Relaxed structures: SrVF6

Biaxial strain was applied to SrVF6 in the (11-20) plane. Positive strain is tensile. Indices refer to the conventional cell of the ordered crystal (R-3m). The atoms and the rest of the lattice relaxed, so that the only stress is the imposed one.

SrVF6 (R-3m), spin-polarized, relaxed in PBEsol:
{"group": "R-3m", "cell": {"a": 7.14, "c": 6.841}, "sites": [["F", "18h", 0.0943, 0.5471, 0.3266], ["Sr", "3a", 0, 0, 0], ["V", "3b", 0, 0, 0.5]]}

SrVF6 (R-3m), spin-polarized, relaxed in r2SCANh:
{"group": "R-3m", "cell": {"a": 7.133, "c": 6.852}, "sites": [["F", "18h", 0.0944, 0.5472, 0.3253], ["Sr", "3a", 0, 0, 0], ["V", "3b", 0, 0, 0.5]]}

SrVF6 (R-3m), -1% biaxial strain in the (11-20) plane, spin-polarized, relaxed in HSE06:
{"group": "C2/m", "cell": {"a": 6.15, "b": 7.322, "c": 4.708, "beta": 102.99}, "sites": [["F", "4i", 0.2199, 0, 0.5815], ["F", "8j", 0.1022, 0.3252, 0.7739], ["Sr", "2a", 0, 0, 0], ["V", "2d", 0, 0.5, 0.5]]}

SrVF6 (R-3m), -1% biaxial strain in the (11-20) plane, spin-polarized, relaxed in PBEsol:
{"group": "C2/m", "cell": {"a": 6.086, "b": 7.229, "c": 4.664, "beta": 103.15}, "sites": [["F", "4i", 0.2185, 0, 0.5846], ["F", "8j", 0.1032, 0.3225, 0.7793], ["Sr", "2a", 0, 0, 0], ["V", "2d", 0, 0.5, 0.5]]}

SrVF6 (R-3m), -1% biaxial strain in the (11-20) plane, spin-polarized, relaxed in r2SCAN:
{"group": "C2/m", "cell": {"a": 6.099, "b": 7.24, "c": 4.672, "beta": 103.1}, "sites": [["F", "4i", 0.2163, 0, 0.5804], ["F", "8j", 0.1021, 0.3222, 0.7773], ["Sr", "2a", 0, 0, 0], ["V", "2d", 0, 0.5, 0.5]]}

SrVF6 (R-3m), -1% biaxial strain in the (11-20) plane, spin-polarized, relaxed in r2SCANh:
{"group": "C2/m", "cell": {"a": 6.089, "b": 7.224, "c": 4.662, "beta": 103.03}, "sites": [["F", "4i", 0.2168, 0, 0.58], ["F", "8j", 0.102, 0.3226, 0.7767], ["Sr", "2a", 0, 0, 0], ["V", "2d", 0, 0.5, 0.5]]}

SrVF6 (R-3m), +1% biaxial strain in the (11-20) plane, spin-polarized, relaxed in HSE06:
{"group": "C2/m", "cell": {"a": 6.274, "b": 7.065, "c": 4.803, "beta": 102.99}, "sites": [["F", "4i", 0.2304, 0, 0.5727], ["F", "8j", 0.0987, 0.32, 0.7788], ["Sr", "2a", 0, 0, 0], ["V", "2d", 0, 0.5, 0.5]]}

SrVF6 (R-3m), +1% biaxial strain in the (11-20) plane, spin-polarized, relaxed in PBEsol:
{"group": "C2/m", "cell": {"a": 6.209, "b": 7.045, "c": 4.758, "beta": 103.15}, "sites": [["F", "4i", 0.224, 0, 0.5742], ["F", "8j", 0.0982, 0.3188, 0.7805], ["Sr", "2a", 0, 0, 0], ["V", "2d", 0, 0.5, 0.5]]}

SrVF6 (R-3m), +1% biaxial strain in the (11-20) plane, spin-polarized, relaxed in r2SCAN:
{"group": "C2/m", "cell": {"a": 6.222, "b": 7.049, "c": 4.766, "beta": 103.1}, "sites": [["F", "4i", 0.2267, 0, 0.5766], ["F", "8j", 0.0996, 0.3189, 0.7813], ["Sr", "2a", 0, 0, 0], ["V", "2d", 0, 0.5, 0.5]]}

SrVF6 (R-3m), +1% biaxial strain in the (11-20) plane, spin-polarized, relaxed in r2SCANh:
{"group": "C2/m", "cell": {"a": 6.212, "b": 7.029, "c": 4.756, "beta": 103.03}, "sites": [["F", "4i", 0.2276, 0, 0.5763], ["F", "8j", 0.0999, 0.3192, 0.781], ["Sr", "2a", 0, 0, 0], ["V", "2d", 0, 0.5, 0.5]]}

SrVF6 (R-3m), +2% biaxial strain in the (11-20) plane, spin-polarized, relaxed in HSE06:
{"group": "C2/m", "cell": {"a": 6.336, "b": 6.986, "c": 4.851, "beta": 102.99}, "sites": [["F", "4i", 0.2315, 0, 0.5646], ["F", "8j", 0.0953, 0.318, 0.7783], ["Sr", "2a", 0, 0, 0], ["V", "2d", 0, 0.5, 0.5]]}

SrVF6 (R-3m), +2% biaxial strain in the (11-20) plane, spin-polarized, relaxed in PBEsol:
{"group": "C2/m", "cell": {"a": 6.271, "b": 6.966, "c": 4.805, "beta": 103.15}, "sites": [["F", "4i", 0.2262, 0, 0.5679], ["F", "8j", 0.0958, 0.3171, 0.7805], ["Sr", "2a", 0, 0, 0], ["V", "2d", 0, 0.5, 0.5]]}

SrVF6 (R-3m), +2% biaxial strain in the (11-20) plane, spin-polarized, relaxed in r2SCAN:
{"group": "C2/m", "cell": {"a": 6.283, "b": 6.98, "c": 4.813, "beta": 103.1}, "sites": [["F", "4i", 0.2285, 0, 0.571], ["F", "8j", 0.0973, 0.3175, 0.7808], ["Sr", "2a", 0, 0, 0], ["V", "2d", 0, 0.5, 0.5]]}

SrVF6 (R-3m), +2% biaxial strain in the (11-20) plane, spin-polarized, relaxed in r2SCANh:
{"group": "C2/m", "cell": {"a": 6.273, "b": 6.965, "c": 4.804, "beta": 103.03}, "sites": [["F", "4i", 0.2293, 0, 0.5706], ["F", "8j", 0.0977, 0.3178, 0.7804], ["Sr", "2a", 0, 0, 0], ["V", "2d", 0, 0.5, 0.5]]}

SrVF6 (R-3m), +2% biaxial strain in the (11-20) plane, other dimensions held, spin-polarized, relaxed in HSE06:
{"group": "C2/m", "cell": {"a": 6.336, "b": 7.203, "c": 4.851, "beta": 102.99}, "sites": [["F", "4i", 0.2334, 0, 0.5754], ["F", "8j", 0.0993, 0.3226, 0.776], ["Sr", "2a", 0, 0, 0], ["V", "2d", 0, 0.5, 0.5]]}

SrVF6 (R-3m), +2% biaxial strain in the (11-20) plane, other dimensions held, spin-polarized, relaxed in PBEsol:
{"group": "C2/m", "cell": {"a": 6.271, "b": 7.139, "c": 4.805, "beta": 103.15}, "sites": [["F", "4i", 0.2265, 0, 0.5743], ["F", "8j", 0.0976, 0.3204, 0.7782], ["Sr", "2a", 0, 0, 0], ["V", "2d", 0, 0.5, 0.5]]}

SrVF6 (R-3m), +2% biaxial strain in the (11-20) plane, other dimensions held, spin-polarized, relaxed in r2SCAN:
{"group": "C2/m", "cell": {"a": 6.283, "b": 7.15, "c": 4.813, "beta": 103.1}, "sites": [["F", "4i", 0.2293, 0, 0.5773], ["F", "8j", 0.0993, 0.3207, 0.7789], ["Sr", "2a", 0, 0, 0], ["V", "2d", 0, 0.5, 0.5]]}

SrVF6 (R-3m), +2% biaxial strain in the (11-20) plane, other dimensions held, spin-polarized, relaxed in r2SCANh:
{"group": "C2/m", "cell": {"a": 6.273, "b": 7.133, "c": 4.804, "beta": 103.03}, "sites": [["F", "4i", 0.2302, 0, 0.577], ["F", "8j", 0.0996, 0.321, 0.7785], ["Sr", "2a", 0, 0, 0], ["V", "2d", 0, 0.5, 0.5]]}
